Relaxed crystal structures

CuInS2 (I-42d), relaxed in HSE06:
{"group": "I-42d", "cell": {"a": 5.55, "c": 11.199}, "sites": [["Cu", "4a", 0, 0, 0], ["In", "4b", 0, 0, 0.5], ["S", "8d", 0.229, 0.25, 0.125]]}

CuGaGe2P4 (I-4), relaxed in HSE06:
{"group": "I-4", "cell": {"a": 5.397, "c": 10.698}, "sites": [["Cu", "2a", 0, 0, 0], ["Ge", "2b", 0, 0, 0.5], ["Ga", "2c", 0, 0.5, 0.25], ["Ge", "2d", 0, 0.5, 0.75], ["P", "8g", 0.2484, 0.2429, 0.1207]]}

CuGe2P3 (Cc), relaxed in HSE06:
{"group": "Cc", "cell": {"a": 6.549, "b": 11.384, "c": 6.557, "beta": 109.15}, "sites": [["Cu", "4a", 0, 0.0844, 0], ["Ge", "4a", 0.0184, 0.4176, 0.0067], ["Ge", "4a", -0.0034, 0.7514, 0.0052], ["P", "4a", 0.3677, 0.0816, 0.1259], ["P", "4a", 0.3884, 0.42, 0.1339], ["P", "4a", 0.3799, 0.7485, 0.1226]]}

CuGaGe2P4 (Pmm2), relaxed in HSE06:
{"group": "Pmm2", "cell": {"a": 3.798, "b": 7.581, "c": 5.428}, "sites": [["Cu", "1a", 0, 0, 0], ["Ga", "1b", 0, 0.5, -0.0255], ["Ge", "2h", 0.5, 0.2402, 0.4898], ["P", "1c", 0.5, 0, 0.226], ["P", "1d", 0.5, 0.5, 0.2384], ["P", "2g", 0, 0.239, 0.7478]]}

CuSi2P3 (Cc), relaxed in HSE06:
{"group": "Cc", "cell": {"a": 6.393, "b": 11.138, "c": 6.393, "beta": 108.97}, "sites": [["Cu", "4a", 0, 0.0858, 0], ["Si", "4a", 0.0172, 0.4173, 0.0033], ["Si", "4a", -0.006, 0.75, 0.0017], ["P", "4a", 0.3763, 0.0811, 0.126], ["P", "4a", 0.3807, 0.4146, 0.1245], ["P", "4a", 0.3739, 0.7543, 0.1227]]}

CuInGe2P4 (I-4), relaxed in HSE06:
{"group": "I-4", "cell": {"a": 5.534, "c": 10.804}, "sites": [["Cu", "2a", 0, 0, 0], ["Ge", "2b", 0, 0, 0.5], ["In", "2c", 0, 0.5, 0.25], ["Ge", "2d", 0, 0.5, 0.75], ["P", "8g", 0.2631, 0.2314, 0.1157]]}

CuInGe2P4 (Pc), relaxed in r2SCAN:
{"group": "Pn", "cell": {"a": 7.759, "b": 6.652, "c": 6.38, "beta": 89.97}, "sites": [["Cu", "2a", 0.625, 0.8368, 0], ["In", "2a", 0.876, 0.3364, -0.0011], ["Ge", "2a", 0.1272, 0.8264, -0.0029], ["Ge", "2a", 0.3738, 0.3236, -0.0027], ["P", "2a", 0.639, 0.8487, 0.3561], ["P", "2a", 0.8831, 0.3371, 0.399], ["P", "2a", 0.1112, 0.8474, 0.3657], ["P", "2a", 0.3691, 0.3033, 0.3661]]}

CuTlGe2P4 (I-4), relaxed in r2SCAN:
{"group": "I-4", "cell": {"a": 5.552, "c": 10.856}, "sites": [["Cu", "2a", 0, 0, 0], ["Ge", "2b", 0, 0, 0.5], ["Tl", "2c", 0, 0.5, 0.25], ["Ge", "2d", 0, 0.5, 0.75], ["P", "8g", 0.264, 0.225, 0.1133]]}

CuGa2Ge2P5 (C2), relaxed in r2SCAN:
{"group": "I2", "cell": {"a": 8.489, "b": 5.392, "c": 8.545, "beta": 89.71}, "sites": [["Cu", "2a", 0, 0, 0], ["Ge", "4c", 0.3982, 0.0126, 0.2029], ["Ga", "4c", 0.7976, -0.0057, 0.3973], ["P", "4c", 0.1912, 0.2454, 0.0988], ["P", "4c", 0.0968, 0.7555, 0.8066], ["P", "2b", 0, 0.2576, 0.5]]}

CuGa2Si2As5 (C2), relaxed in r2SCAN:
{"group": "I2", "cell": {"a": 8.711, "b": 5.565, "c": 8.831, "beta": 89.36}, "sites": [["Cu", "2a", 0, 0, 0], ["Si", "4c", 0.3972, 0.0134, 0.2013], ["Ga", "4c", 0.7987, -0.0068, 0.3985], ["As", "4c", 0.1923, 0.2473, 0.1051], ["As", "4c", 0.0931, 0.7489, 0.8047], ["As", "2b", 0, 0.2679, 0.5]]}

CuGa2Si2As5 (C2), relaxed in HSE06:
{"group": "I2", "cell": {"a": 8.716, "b": 5.58, "c": 8.86, "beta": 89.15}, "sites": [["Cu", "2a", 0, 0, 0], ["Si", "4c", 0.3971, 0.0134, 0.2007], ["Ga", "4c", 0.799, -0.0073, 0.3985], ["As", "4c", 0.1932, 0.2488, 0.1065], ["As", "4c", 0.0929, 0.7463, 0.8036], ["As", "2b", 0, 0.2686, 0.5]]}

CuIn2Ge2P5 (C2), relaxed in r2SCAN:
{"group": "I2", "cell": {"a": 8.733, "b": 5.581, "c": 8.851, "beta": 89.62}, "sites": [["Cu", "2a", 0, 0, 0], ["Ge", "4c", 0.3939, 0.012, 0.2048], ["In", "4c", 0.7972, -0.0098, 0.4008], ["P", "4c", 0.1848, 0.2299, 0.1106], ["P", "4c", 0.0807, 0.7526, 0.8106], ["P", "2b", 0, 0.2891, 0.5]]}

CuGa2Si2As5 (P1), relaxed in HSE06:
{"group": "P1", "cell": {"a": 6.793, "b": 5.577, "c": 6.831, "alpha": 114.15, "beta": 80.07, "gamma": 114.21}, "sites": [["Cu", "1a", 0, 0, 0], ["Ga", "1a", 0.1948, 0.7966, 0.411], ["Ga", "1a", 0.601, 0.4193, 0.2034], ["Si", "1a", 0.4021, 0.6061, 0.8092], ["Si", "1a", 0.802, 0.1919, 0.6095], ["As", "1a", 0.0962, 0.6397, 0.7163], ["As", "1a", 0.291, 0.4491, 0.0957], ["As", "1a", 0.5085, 0.2604, 0.5146], ["As", "1a", 0.7011, 0.0471, 0.9047], ["As", "1a", 0.9057, 0.8719, 0.3056]]}

CuGaSi2As4 (I-4), relaxed in HSE06:
{"group": "I-4", "cell": {"a": 5.564, "c": 10.931}, "sites": [["Cu", "2a", 0, 0, 0], ["Si", "2b", 0, 0, 0.5], ["Ga", "2c", 0, 0.5, 0.25], ["Si", "2d", 0, 0.5, 0.75], ["As", "8g", 0.258, 0.2426, 0.1205]]}

CuGa2Si2As5 (P1), relaxed in HSE06:
{"group": "P1", "cell": {"a": 6.808, "b": 5.578, "c": 12.423, "alpha": 90, "beta": 89.91, "gamma": 65.81}, "sites": [["Si", "1a", 0, 0, 0], ["Cu", "1a", 0.604, 0.7066, 0.1016], ["Ga", "1a", 0.2055, 0.4138, 0.1963], ["Si", "1a", 0.8066, 0.1072, 0.2971], ["Si", "1a", 0.4058, 0.8177, 0.3978], ["Cu", "1a", 0.0042, 0.5111, 0.4926], ["Si", "1a", 0.6054, 0.202, 0.592], ["Ga", "1a", 0.1962, 0.9119, 0.6952], ["Ga", "1a", 0.7999, 0.6279, 0.7975], ["Ga", "1a", 0.4066, 0.3079, 0.8991], ["As", "1a", 0.8944, 0.3087, 0.1467], ["As", "1a", 0.5168, -0.0018, 0.2486], ["As", "1a", 0.1042, 0.7224, 0.3516], ["As", "1a", 0.7083, 0.4131, 0.4447], ["As", "1a", 0.3007, 0.1201, 0.5442], ["As", "1a", 0.8995, 0.8101, 0.6375], ["As", "1a", 0.5026, 0.5023, 0.7398], ["As", "1a", 0.0998, 0.2067, 0.8522], ["As", "1a", 0.7023, 0.9078, 0.9568], ["As", "1a", 0.307, 0.623, 0.0453]]}

CuGa2Si2As5 (C2), relaxed in HSE06:
{"group": "C2", "cell": {"a": 5.6, "b": 27.563, "c": 5.573, "beta": 89.99}, "sites": [["Cu", "2a", 0, 0, 0], ["Si", "2b", 0, 0.4961, 0.5], ["Ga", "2b", 0, 0.0972, 0.5], ["Si", "2a", 0, 0.5956, 0], ["Cu", "2b", 0, 0.6941, 0.5], ["Si", "2a", 0, 0.1958, 0], ["Ga", "2a", 0, 0.7919, 0], ["Si", "2b", 0, 0.2956, 0.5], ["Ga", "2a", 0, 0.3987, 0], ["Ga", "2b", 0, 0.8992, 0.5], ["As", "4c", 0.2582, 0.0455, 0.2486], ["As", "4c", 0.2575, 0.1478, 0.7619], ["As", "4c", 0.2422, 0.2428, 0.2642], ["As", "4c", 0.2518, 0.3449, 0.7457], ["As", "4c", 0.2557, 0.4506, 0.2462]]}
